Relaxed structures: amorphous SiO2/HfO2 with an oxide layer of 75% Nd and 25% Nb

Each slab has the added oxide between SiO2 below and HfO2 above. Learned potentials melted, quenched and relaxed it. DFT then relaxed only its middle, for up to 12 steps.

A slab (Hf24Nb2Nd6O110Si24), relaxed in r2SCAN:
166
Lattice="10.5 0 0 0 10.5 0 0 0 29" pbc="T T F"
O 6.755 5.609 5.078
O 3.919 6.022 5.068
O 9.316 6.219 5.086
O 10.026 8.776 5.085
O 8.464 3.611 5.253
O 1.366 6.71 5.251
O 8.96 0.891 5.467
Si 8.218 5.173 5.652
Si 10.4 7.28 5.653
O 2.693 2.35 5.765
O 5.055 3.831 5.819
Si 5.292 5.45 5.752
O 0.951 0.298 5.932
Si 9.948 10.167 5.935
Si 2.692 6.386 6.103
Si 8.991 2.382 6.172
Si 4.161 2.634 6.437
O 0.071 2.704 6.444
O 4.995 1.237 6.46
Si 1.38 1.749 6.531
O 3.12 7.67 6.997
O 5.401 6.365 7.119
O 5.299 9.043 7.071
O 2.547 5.173 7.196
O 8.339 5.241 7.271
O 10.437 7.407 7.283
O 9.418 9.768 7.433
O 8.08 2.36 7.526
Si 5.199 0.071 7.586
Si 4.609 7.704 7.654
O 3.86 3.095 7.959
O 1.715 1.569 8.094
O 6.625 0.3 8.293
Si 9.597 8.398 8.283
Si 3.162 4.442 8.524
O 3.906 0.121 8.564
O 8.208 7.57 8.552
Si 8.342 5.941 8.711
Si 7.421 1.599 8.77
Si 2.826 1.145 9.245
O 1.722 4.007 9.227
O 4.561 7.845 9.247
O 6.287 2.654 9.278
O 9.857 5.569 9.303
O 3.913 5.385 9.57
O 10.395 8.615 9.636
O 7.185 5.317 9.677
O 8.261 1.091 10.061
Si 0.426 4.59 10.055
O 3.806 2.143 10.202
Si 4.13 6.823 10.415
O 1.929 0.579 10.469
O 9.929 3.35 10.519
Si 5.355 2.438 10.57
Si 6.365 5.169 11.06
O 5.269 3.923 11.269
O 5.479 6.489 11.294
O 1.128 5.211 11.363
O 2.956 7.22 11.375
Nd 0.643 7.775 11.508
Si 7.672 0.841 11.579
O 6.12 1.423 11.564
Si 9.874 2.87 12.05
O 9.202 6.654 11.96
Si 1.86 0.912 12.073
O 7.685 9.909 12.219
O 7.342 4.819 12.284
O 0.808 2.189 12.379
O 8.643 1.881 12.463
Nd 3.005 4.14 12.514
O 1.276 10.036 12.671
O 3.161 1.539 12.8
Si 8.74 5.471 12.851
O 9.637 4.104 13.12
O 10.097 8.498 13.732
O 4.948 5.551 14.004
O 2.109 5.597 14.087
O 8.206 6.041 14.3
Nd 7.869 8.975 14.263
O 2.975 9.232 14.445
Nb 1.061 9.29 14.626
O 3.111 3.451 14.808
Nb 6.479 5.527 14.981
O 8.714 0.228 15.144
Nd 3.569 1.171 15.145
Nd 8.855 2.354 15.266
Si 1.98 4.509 15.278
Nd 3.645 7.275 15.274
O 5.586 0.207 15.504
O 6.667 3.726 15.474
O 6.145 7.339 15.524
O 1.026 0.406 15.555
O 0.574 3.742 15.58
O 1.26 7.604 15.59
O 2.282 5.222 16.765
O 7.383 1.981 17.236
O 4.901 5.525 17.162
O 7.376 5.566 17.196
O 2.123 1.988 17.32
O 4.801 2.103 17.288
O 4.67 8.698 17.269
O 7.306 9.008 17.307
Hf 6.154 0.244 17.367
O 10.028 2.052 17.365
O 10.075 9.046 17.36
O 2.079 9.151 17.43
O 10.249 5.559 17.492
Hf 6.194 3.695 17.573
Hf 0.801 7.379 17.565
Hf 0.92 0.297 17.715
Hf 0.843 3.717 17.671
Hf 6.202 7.311 17.68
Hf 3.606 5.462 18.792
O 2.398 7.095 18.794
Hf 3.508 2.016 18.859
Hf 8.691 1.971 18.913
Hf 8.773 5.543 18.866
Hf 3.497 9.018 18.864
Hf 8.714 9.055 18.87
O 2.383 3.843 19.032
O 7.622 3.777 19.018
O 4.888 0.2 19.127
O 7.614 0.273 19.084
O 7.646 7.26 19.128
O 2.367 0.323 19.199
O 10.133 0.292 19.324
O 10.125 3.741 19.332
O 4.932 3.791 19.272
O 4.908 7.182 19.331
O 10.145 7.33 19.329
O 3.758 2.009 20.979
O 9.008 2.014 20.977
O 3.762 5.51 20.979
O 9.011 5.515 20.978
O 3.764 9.015 20.982
O 9.015 9.007 20.98
O 1.033 2.008 21.172
O 6.282 2.01 21.176
O 1.037 5.51 21.174
O 6.286 5.511 21.173
O 1.042 9.009 21.173
O 6.289 9.008 21.175
Hf 5.17 0.258 21.464
Hf 10.421 0.257 21.459
Hf 5.168 3.76 21.463
Hf 10.419 3.76 21.46
Hf 5.172 7.259 21.463
Hf 10.421 7.26 21.463
Hf 2.504 2.008 22.561
Hf 7.753 2.01 22.561
Hf 2.504 5.507 22.563
Hf 7.756 5.51 22.562
Hf 2.507 9.008 22.564
Hf 7.758 9.008 22.563
O 3.799 0.26 22.937
O 9.048 0.261 22.927
O 3.795 3.759 22.931
O 9.046 3.762 22.929
O 3.799 7.257 22.932
O 9.049 7.259 22.935
O 1.357 0.257 22.988
O 6.607 0.258 22.99
O 1.355 3.757 22.989
O 6.605 3.761 22.99
O 1.358 7.259 22.993
O 6.609 7.259 22.992

A slab (Hf24Nb2Nd6O110Si24), relaxed in r2SCAN:
166
Lattice="10.5 0 0 0 10.5 0 0 0 30" pbc="T T F"
O 10.09 9.16 5.484
O 9.346 1.275 5.569
O 10.116 6.56 5.554
O 9.196 4.045 5.7
O 2.081 8.043 5.794
Si 0.441 7.893 6.066
O 7.469 5.895 6.234
Si 9.087 5.543 6.345
Si 9.2 10.285 6.26
O 4.703 9.292 6.384
O 7.614 9.796 6.357
Si 9.341 2.633 6.489
O 4.55 5.86 6.541
O 5.853 1.203 6.551
Si 3.198 8.731 6.866
Si 6.062 10.117 6.896
O 5.995 3.833 7.011
Si 6.083 5.442 7.008
O 0.166 2.857 7.391
Si 6.465 2.39 7.494
O 8.076 2.392 7.469
O 2.293 9.936 7.46
Si 3.392 6.002 7.742
O 0.282 7.858 7.707
O 10.027 10.475 7.665
O 1.754 5.787 7.809
O 9.614 5.577 7.922
O 3.493 7.612 8.019
Si 1.002 10.329 8.36
O 6.267 6.156 8.451
Si 0.398 6.431 8.518
O 6.15 9.936 8.512
O 3.85 4.76 8.712
O 1.461 1.271 8.941
Si 0.568 2.601 8.933
O 6.029 2.026 9.011
O 1.599 3.673 9.583
Si 6.335 0.532 9.719
O 1.221 9.403 9.669
O 9.72 2.648 9.845
O 7.944 0.665 9.992
Si 2.993 4.317 10.03
Si 6.491 6.21 10.002
O 0.319 6.503 10.091
O 7.231 7.456 10.566
Si 8.545 1.977 10.713
O 4.112 3.356 10.795
O 5.952 5.087 10.935
O 2.617 5.622 10.915
O 7.259 3 11.001
O 5.512 0.328 11.053
Si 5.728 3.465 11.315
Si 1.127 6.157 11.474
Nd 2.494 9.536 11.56
O 2.341 1.497 11.727
O 9.062 1.523 12.148
O 0.347 4.903 12.154
Si 7.57 7.803 12.201
O 0.436 9.89 12.314
O 9.028 7.231 12.544
O 1.333 7.396 12.462
O 7.901 9.367 12.503
O 5.361 2.858 12.775
Nb 3.357 2.335 12.881
O 6.286 7.187 12.933
O 3.819 8.206 13.066
O 2.438 3.939 13.272
Nb 9.821 8.934 13.31
Nd 6.496 0.608 13.393
O 4.018 0.462 13.456
Si 0.836 4.259 13.571
Si 9.419 1.776 13.723
O 0.147 2.809 13.793
Si 5.192 8.017 13.889
O 8.023 2.363 14.275
O 9.526 0.259 14.362
O 5.958 9.286 14.45
Si 3.114 0.292 14.837
O 2.68 1.89 14.772
O 0.758 5.334 14.751
O 10.291 8.153 14.913
O 1.954 9.711 14.856
Nd 2.273 7.217 14.95
O 4.739 7.123 15.159
O 6.37 1.175 15.809
O 6.383 4.392 15.932
O 3.322 5.211 16.138
O 3.966 0.07 16.167
Hf 7.602 2.912 16.223
O 9.378 3.686 16.208
Hf 5.136 5.752 16.599
Nd 9.811 5.984 16.611
Nd 0.119 9.994 16.632
Nd 2.537 3.134 16.848
Si 5.276 0.698 16.874
O 0.575 1.757 16.89
O 7.751 7.063 16.948
O 1.125 7.752 17.218
O 4.746 2.034 17.667
O 0.941 4.64 17.796
O 5.695 10.009 17.927
O 8.212 1.912 17.966
Hf 10.076 2.948 18.209
O 5.133 7.19 18.159
O 8.565 9.592 18.184
O 4.905 4.581 18.334
O 8.674 4.644 18.326
Hf 6.979 8.191 18.283
O 1.72 10.083 18.351
O 1.643 2.726 19.108
Hf 1.519 8.123 19.214
O 0.034 6.597 19.524
Hf 8.239 0.493 19.562
Hf 5.054 2.869 19.585
O 2.85 6.504 19.594
O 10.053 1.359 19.694
Hf 1.59 4.844 19.736
Hf 4.994 5.899 19.82
O 7.041 6.746 19.777
Hf 1.532 0.756 19.908
O 6.375 1.373 19.894
Hf 8.78 5.67 19.919
Hf 4.922 10.287 19.886
O 3.648 1.334 20.033
O 10.231 4.105 20.328
O 6.469 4.169 20.33
O 3.275 9.168 20.285
O 0.234 9.295 20.303
O 6.777 9.359 20.254
O 3.513 4.133 20.356
O 1.555 0.067 21.945
O 5.066 0.062 21.95
O 8.566 0.066 21.947
O 1.55 5.314 21.943
O 5.065 5.311 21.944
O 8.554 5.317 21.945
O 1.555 2.791 22.136
O 5.058 2.785 22.134
O 8.555 2.79 22.138
O 1.56 8.041 22.132
O 5.063 8.038 22.137
O 8.561 8.039 22.143
Hf 3.307 3.904 22.424
Hf 6.807 3.908 22.428
Hf 10.304 3.909 22.427
Hf 3.311 9.157 22.429
Hf 6.814 9.157 22.432
Hf 10.311 9.161 22.429
Hf 1.556 1.324 23.528
Hf 5.059 1.323 23.529
Hf 8.558 1.323 23.529
Hf 1.557 6.574 23.523
Hf 5.06 6.571 23.526
Hf 8.56 6.571 23.53
O 3.308 0.032 23.896
O 6.815 0.033 23.901
O 10.311 0.033 23.903
O 3.307 5.282 23.888
O 6.809 5.282 23.902
O 10.305 5.283 23.898
O 3.307 2.473 23.954
O 6.804 2.474 23.958
O 10.306 2.475 23.956
O 3.308 7.721 23.954
O 6.808 7.723 23.959
O 10.314 7.724 23.956

A slab (Hf24Nb2Nd6O110Si24), relaxed in r2SCAN:
166
Lattice="10.5 0 0 0 10.5 0 0 0 29" pbc="T T F"
O 8.869 8.301 5.159
O 10.175 5.834 5.28
O 0.759 0.532 5.417
O 6.502 7.397 5.406
O 6.655 10.052 5.409
O 6.299 2.237 5.546
O 0.396 3.266 5.462
O 8.28 4 5.561
O 0.887 8.255 5.721
Si 10.03 7.358 5.847
Si 7.415 8.677 5.803
Si 9.808 4.388 5.955
O 5.803 4.938 5.958
Si 6.811 3.659 6.152
Si 0.844 1.93 6.267
Si 6.358 0.833 6.39
Si 0.954 9.727 6.402
Si 6.037 6.415 6.601
O 2.39 1.992 6.83
O 4.859 0.7 7.106
O 2.43 9.941 7.07
O 4.779 7.23 7.243
O 7.738 0.859 7.289
O 9.678 7.114 7.41
O 7.6 8.695 7.446
O 10.159 9.803 7.424
Si 3.263 0.778 7.541
O 10.222 1.77 7.467
O 9.866 4.404 7.57
O 6.827 3.411 7.749
O 7.197 6.24 7.76
Si 9.21 0.554 7.936
Si 8.287 7.394 8.178
O 2.878 5.903 8.311
O 4.265 3.652 8.568
Si 3.914 7.117 8.586
Si 5.83 3.411 9.013
O 1.617 3.811 8.988
Si 0.055 4.284 9.011
O 3.2 0.921 9.142
Si 3.031 4.526 9.147
O 3.009 8.275 9.279
O 8.94 0.28 9.5
O 5.026 6.821 9.742
O 8.56 7.535 9.733
O 10.417 5.678 9.759
O 6.046 2.065 9.857
O 9.89 3.106 9.93
O 6.22 4.561 10.115
O 0.578 8.077 10.433
Si 9.881 6.998 10.575
Si 2.878 0.845 10.722
O 3.596 4.842 10.665
Si 5.064 5.566 10.733
Si 2.164 8.341 10.709
Si 8.616 0.129 11.084
O 1.659 1.879 11.064
Si 0.149 2.453 11.239
O 2.251 9.924 11.158
O 6.979 0.262 11.375
Si 5.891 1.492 11.372
O 4.298 1.11 11.513
O 9.59 1.315 11.738
O 2.647 7.436 11.918
O 9.336 6.465 11.965
O 9.013 9.371 11.951
O 5.694 5.917 12.144
O 0.107 3.649 12.299
Nd 8.188 4.629 12.296
O 6.435 2.441 12.594
Nd 0.208 10.056 13.673
O 2.48 3.458 13.795
Si 5.634 6.012 13.81
Nd 7.366 8.861 13.826
O 7.228 6.072 14.042
O 9.1 4.193 14.233
O 4.92 4.616 14.207
Nd 2.525 7.255 14.195
Nb 0.532 3.753 14.289
O 4.839 7.306 14.261
O 9.525 8.253 14.317
O 8.364 0.683 14.47
O 0.338 1.75 14.504
O 0.866 5.572 14.52
O 2.367 9.463 14.501
Hf 6.646 1.731 14.588
Si 3.785 3.557 14.728
O 5.831 10.466 14.668
O 4.581 2.158 14.939
Nd 9.224 6.383 15.454
Nd 3.831 0.086 15.93
O 7.235 8.091 15.939
Hf 9.521 1.507 16.094
O 10.387 10.115 16.08
O 7.553 2.678 16.221
O 0.023 3.515 16.234
O 3.285 4.047 16.162
O 1.103 7.538 16.319
Nb 0.51 8.85 17.357
O 8.312 0.322 17.469
Hf 7.263 9.038 17.596
O 5.439 9.973 17.594
O 8.898 5.313 17.673
O 2.045 9.976 17.703
O 9.159 8.123 17.775
O 0.089 1.596 17.925
O 5.438 4.776 17.882
O 1.852 5.112 17.916
O 3.933 1.768 17.98
Hf 3.528 3.781 18.077
Hf 7.282 3.81 18.058
Hf 0.245 3.762 18.223
O 3.786 7.344 18.91
O 6.983 7.499 18.949
O 6.53 2.276 18.986
O 8.949 3.029 18.984
O 1.896 2.867 19.062
O 0.553 7.688 19.125
Hf 5.329 0.701 19.183
Hf 1.857 0.857 19.201
Hf 8.995 6.576 19.237
Hf 8.864 1.039 19.273
Hf 5.403 6.271 19.323
Hf 2.07 6.448 19.356
O 3.698 4.939 19.835
O 7.245 5.109 19.776
O 0.056 5.172 19.801
O 7.192 10.272 19.75
O 0.078 10.448 19.785
O 3.572 10.446 19.87
O 1.882 1.033 21.43
O 5.385 1.028 21.429
O 8.89 1.032 21.434
O 1.886 6.284 21.442
O 5.388 6.279 21.439
O 8.893 6.281 21.438
O 1.889 3.756 21.638
O 5.385 3.752 21.628
O 8.89 3.755 21.633
O 1.89 9.003 21.63
O 5.391 9.001 21.624
O 8.894 9.004 21.627
Hf 0.14 4.873 21.926
Hf 3.638 4.87 21.925
Hf 7.138 4.869 21.919
Hf 0.141 10.123 21.916
Hf 3.64 10.118 21.91
Hf 7.142 10.119 21.913
Hf 1.887 2.281 23.02
Hf 5.386 2.281 23.015
Hf 8.888 2.283 23.02
Hf 1.89 7.537 23.025
Hf 5.391 7.535 23.02
Hf 8.892 7.535 23.02
O 0.138 0.99 23.39
O 3.636 0.988 23.381
O 7.137 0.988 23.386
O 7.134 3.43 23.443
O 0.139 6.243 23.4
O 3.64 6.242 23.396
O 7.143 6.239 23.39
O 0.141 8.686 23.448
O 3.643 8.684 23.443
O 7.141 8.681 23.441
O 0.137 3.432 23.452
O 3.639 3.429 23.453

A slab (Hf24Nb2Nd6O110Si24), relaxed in r2SCAN:
166
Lattice="10.5 0 0 0 10.5 0 0 0 30" pbc="T T F"
O 4.819 0.511 5.476
O 2.461 5.691 5.639
O 5.513 8.206 5.628
O 1.726 8.403 5.743
O 7.354 10.024 5.744
O 10.147 10.12 5.716
O 2.208 0.648 5.804
O 3.628 3.132 5.83
O 5.112 5.533 5.816
O 7.657 6.452 5.781
O 10.402 6.494 6.01
Si 5.764 9.775 6.071
Si 3.611 1.467 6.152
Si 3.704 4.766 6.242
Si 6.106 6.777 6.22
Si 1.202 9.896 6.223
Si 1.471 6.856 6.277
Si 8.765 9.824 6.561
Si 8.962 6.721 6.752
O 8.879 8.307 7.157
O 5.441 9.821 7.678
O 8.666 0.412 7.75
O 3.866 1.414 7.753
O 6.324 6.992 7.825
O 1.096 9.805 7.827
O 8.414 3.063 7.898
O 3.632 4.993 7.863
O 1.766 6.825 7.886
O 8.94 5.704 8.031
Si 7.987 1.631 8.547
Si 5.03 0.634 8.57
O 6.371 1.542 8.62
Si 3.048 6.274 8.708
Si 8.961 4.293 8.828
O 4.09 7.516 8.906
O 1.196 1.599 8.976
Si 1.202 0.042 9.209
O 0.04 3.918 9.189
Si 5.654 7.351 9.264
O 4.442 0.194 9.99
Si 0.887 2.828 10.03
O 8.546 1.466 10.07
O 6.073 8.65 10.111
O 8.117 4.39 10.176
O 2.57 5.894 10.179
O 5.85 6.06 10.225
O 1.177 9.797 10.54
O 2.295 3.366 10.551
Si 5.223 9.715 11.075
O 0.166 2.169 11.297
Si 2.75 4.728 11.274
Si 9.131 1.655 11.593
O 4.284 4.564 11.702
Si 5.516 5.599 11.743
Si 8.178 4.406 11.796
O 4.029 8.95 11.912
O 6.25 10.446 12.008
O 9.285 5.484 12.246
O 8.436 2.916 12.331
O 9.001 8.275 12.279
O 6.752 4.817 12.392
O 1.855 5.145 12.524
O 9.23 0.42 12.58
O 5.245 6.845 12.702
Nd 0.627 9.574 12.778
Si 9.244 6.9 13.066
Si 4.274 8.033 13.258
O 0.358 7.145 13.457
Nd 7.402 9.381 13.636
Si 1.688 6.21 13.727
O 2.845 7.364 13.69
O 2.125 10.43 14.118
O 8.162 6.874 14.242
O 5.099 8.776 14.407
O 1.458 5.368 15.045
Si 2.434 0.852 15.437
O 3.984 1.495 15.419
O 8.713 9.952 15.399
O 1.177 1.843 15.639
O 6.902 2.237 15.681
Nd 7.196 5.615 16.029
O 4.939 6.172 16.008
Nd 9.5 1.781 16.296
O 10.119 7.173 16.349
O 9.615 4.31 16.355
Nb 5.405 1.959 16.685
Nb 0.423 5.57 16.707
O 2.595 10.295 16.727
Nd 4.617 8.62 16.782
O 7.265 7.672 16.983
Hf 9.132 8.831 16.957
O 5.921 0.12 17.084
O 6.058 3.983 17.312
O 2.306 6.151 17.306
Hf 4.101 5.029 17.432
O 10.255 10.421 17.41
O 3.726 3.065 17.554
O 8.468 2.029 18.498
Hf 1.538 10.232 18.481
O 2.963 8.568 18.605
O 7.927 5.437 18.709
O 0.254 5.563 18.673
O 5.275 6.163 18.677
O 0.926 1.773 18.806
O 5.846 1.932 18.766
O 8.218 9.067 18.791
O 0.385 8.513 18.875
O 5.608 8.909 18.931
Hf 6.824 0.208 19.15
Hf 7.092 3.56 19.11
Hf 7.062 7.278 19.105
Hf 1.914 6.931 19.269
O 3.081 4.993 19.433
O 3.141 0.293 19.781
Nd 2.788 2.622 19.837
Hf 9.89 1.931 20.16
O 8.546 0.326 20.422
Hf 9.646 5.418 20.386
O 8.663 7.2 20.433
Hf 4.186 9.204 20.387
O 8.688 3.631 20.454
Hf 9.599 9.061 20.469
O 5.768 3.966 20.62
Hf 4.597 5.694 20.563
O 0.536 0.068 20.703
O 3.385 7.31 20.678
O 5.768 0.036 20.805
O 0.712 3.597 20.765
O 0.642 6.967 20.845
O 5.998 7.168 20.852
O 2.34 1.939 22.4
O 7.593 1.939 22.418
O 2.335 5.437 22.399
O 7.588 5.442 22.417
O 7.596 8.949 22.418
O 2.341 8.952 22.401
O 5.067 1.941 22.61
O 10.31 1.939 22.604
O 5.062 5.443 22.603
O 10.308 5.438 22.6
O 5.068 8.944 22.609
O 10.313 8.941 22.605
Hf 0.928 0.191 22.886
Hf 6.182 0.192 22.903
Hf 0.924 3.689 22.883
Hf 6.178 3.691 22.9
Hf 0.922 7.19 22.882
Hf 6.177 7.192 22.901
Hf 3.587 1.94 23.99
Hf 8.845 1.937 24
Hf 3.586 5.44 23.988
Hf 8.842 5.437 23.999
Hf 3.59 8.944 23.988
Hf 8.847 8.939 24.001
O 2.296 0.196 24.361
O 4.737 0.191 24.422
O 7.551 0.191 24.379
O 9.994 0.188 24.421
O 2.293 3.692 24.357
O 4.733 3.694 24.418
O 7.546 3.69 24.374
O 9.989 3.688 24.418
O 2.293 7.193 24.351
O 4.732 7.191 24.419
O 7.547 7.191 24.374
O 9.99 7.185 24.416

A slab (Hf24Nb2Nd6O110Si24), relaxed in r2SCAN:
166
Lattice="10.5 0 0 0 10.5 0 0 0 30" pbc="T T F"
O 3.032 5.545 5.435
O 3.666 2.724 5.511
O 1.016 7.548 5.469
O 8.821 7.913 5.736
O 10.329 9.98 5.66
O 4.324 0.111 5.896
O 6.169 8.656 5.86
O 1.853 0.997 6.043
O 6.963 6.157 6.1
Si 2.386 6.914 6.117
O 3.54 8.05 6.097
Si 10.304 8.427 6.138
O 9.912 2.078 6.156
Si 3.625 4.202 6.201
Si 3.38 1.358 6.363
Si 7.364 7.682 6.403
Si 4.714 9.126 6.441
Si 0.332 0.782 6.478
O 7.902 3.769 6.588
O 5.187 4.408 6.568
O 10.488 4.592 6.88
Si 6.7 4.818 6.946
Si 9.413 3.357 7.023
O 2.556 3.998 7.424
O 1.871 6.428 7.6
Si 1.29 4.928 7.836
O 10.494 8.426 7.768
O 7.148 0.088 7.921
O 3.558 1.579 7.97
O 7.48 7.823 8.003
O 4.841 9.188 8.042
O 0.295 0.471 8.082
Si 6.476 9.345 8.498
O 9.469 2.91 8.584
O 6.757 5.049 8.557
Si 10.331 9.633 8.857
O 4.723 3.605 9.184
O 0.904 4.528 9.344
Si 4.003 2.139 9.439
Si 5.58 4.812 9.72
O 10.1 7 9.748
O 9.012 9.82 9.731
Si 10.062 3.738 9.829
O 4.705 6.184 9.843
Nd 8.024 6.771 10.082
O 6.544 8.839 10.095
O 5.209 1.327 10.204
O 0.844 9.222 10.152
O 2.745 2.245 10.471
O 2.181 6.931 10.524
O 0.034 2.478 10.741
O 9.182 4.739 10.708
Si 0.718 7.639 10.693
Si 3.718 6.959 10.929
O 6.505 4.663 11.056
O 4.176 8.518 11.122
Hf 9.628 0.459 11.252
O 7.817 1.393 11.268
Si 6.224 1.309 11.488
Si 5.702 8.908 11.488
Si 1.512 2.252 11.572
O 1.029 0.814 12.089
O 0.189 7.336 12.215
O 5.875 10.346 12.198
O 4.013 6.228 12.344
O 6.305 7.585 12.3
O 5.899 2.574 12.502
O 1.493 3.5 12.578
Si 6.745 3.985 12.61
O 9.136 9.96 12.778
Nd 10.275 4.948 12.872
O 8.244 3.704 13.133
Si 5.315 6.583 13.274
O 6.093 5.183 13.518
Nd 10.276 8.537 14.292
Nd 8.652 1.101 14.483
O 4.881 7.438 14.54
O 2.064 8.22 14.732
O 9.811 6.133 14.794
O 0.119 0.172 14.97
O 8.033 9.522 15.255
Nb 3.608 8.576 15.606
O 5.399 9.868 15.775
O 3.062 10.35 16.149
O 7.516 5.14 16.328
Si 6.848 9.367 16.299
O 5.853 2.235 16.364
O 9.081 1.553 16.636
Nb 9.223 5.666 16.573
Nd 1.035 0.724 16.948
O 10.223 4.109 16.992
Hf 4.643 0.945 17.125
O 3.49 7.745 17.212
O 6.733 8.051 17.173
O 9.645 7.307 17.412
O 2.944 2.097 17.452
O 7.021 0.024 17.632
Si 8.467 0.845 17.948
Nd 6.554 3.701 17.92
O 9.427 10.103 18.314
O 8.547 4.944 18.744
O 4.598 9.877 18.706
O 4.543 4.572 18.787
O 1.57 9.71 18.762
O 8.267 2.138 18.923
Hf 10.034 3.472 18.932
O 1.392 7.216 18.949
O 5.09 1.935 19.043
O 1.442 4.339 19.021
Hf 6.528 8.7 19.088
O 0.588 1.765 19.188
Hf 3.121 3.153 19.152
Hf 3.127 8.277 19.17
Hf 10.171 8.338 19.188
O 5.172 7.37 19.504
O 8.099 7.693 19.718
Hf 1.335 0.371 20.448
Hf 4.717 0.51 20.454
O 2.979 1.692 20.542
Hf 4.74 5.657 20.481
Hf 1.396 5.797 20.456
Hf 8.452 5.851 20.519
O 3.085 6.91 20.7
O 10.199 6.889 20.698
O 10.02 4.352 20.839
O 6.611 4.879 20.824
O 6.372 9.852 20.775
O 10.346 9.602 20.878
O 3.118 9.659 20.875
O 3.133 4.398 20.965
O 1.346 0.391 22.585
O 4.853 0.393 22.58
O 8.356 0.387 22.589
O 1.342 5.639 22.585
O 4.851 5.638 22.581
O 8.348 5.638 22.585
O 1.346 3.114 22.774
O 4.849 3.117 22.774
O 8.347 3.11 22.774
O 1.35 8.366 22.777
O 4.854 8.368 22.765
O 8.356 8.363 22.777
Hf 3.097 4.234 23.067
Hf 6.6 4.235 23.069
Hf 10.095 4.233 23.067
Hf 3.103 9.486 23.063
Hf 6.607 9.486 23.063
Hf 10.103 9.486 23.074
Hf 1.348 1.65 24.166
Hf 8.349 1.649 24.17
Hf 4.85 1.651 24.164
Hf 1.347 6.9 24.166
Hf 4.85 6.903 24.159
Hf 8.349 6.898 24.167
O 3.105 0.362 24.531
O 6.601 0.362 24.533
O 10.104 0.361 24.546
O 3.098 5.614 24.531
O 6.601 5.612 24.537
O 10.097 5.609 24.537
O 3.098 2.803 24.594
O 6.598 2.803 24.598
O 10.097 2.801 24.595
O 3.104 8.053 24.588
O 6.598 8.054 24.589
O 10.1 8.051 24.602
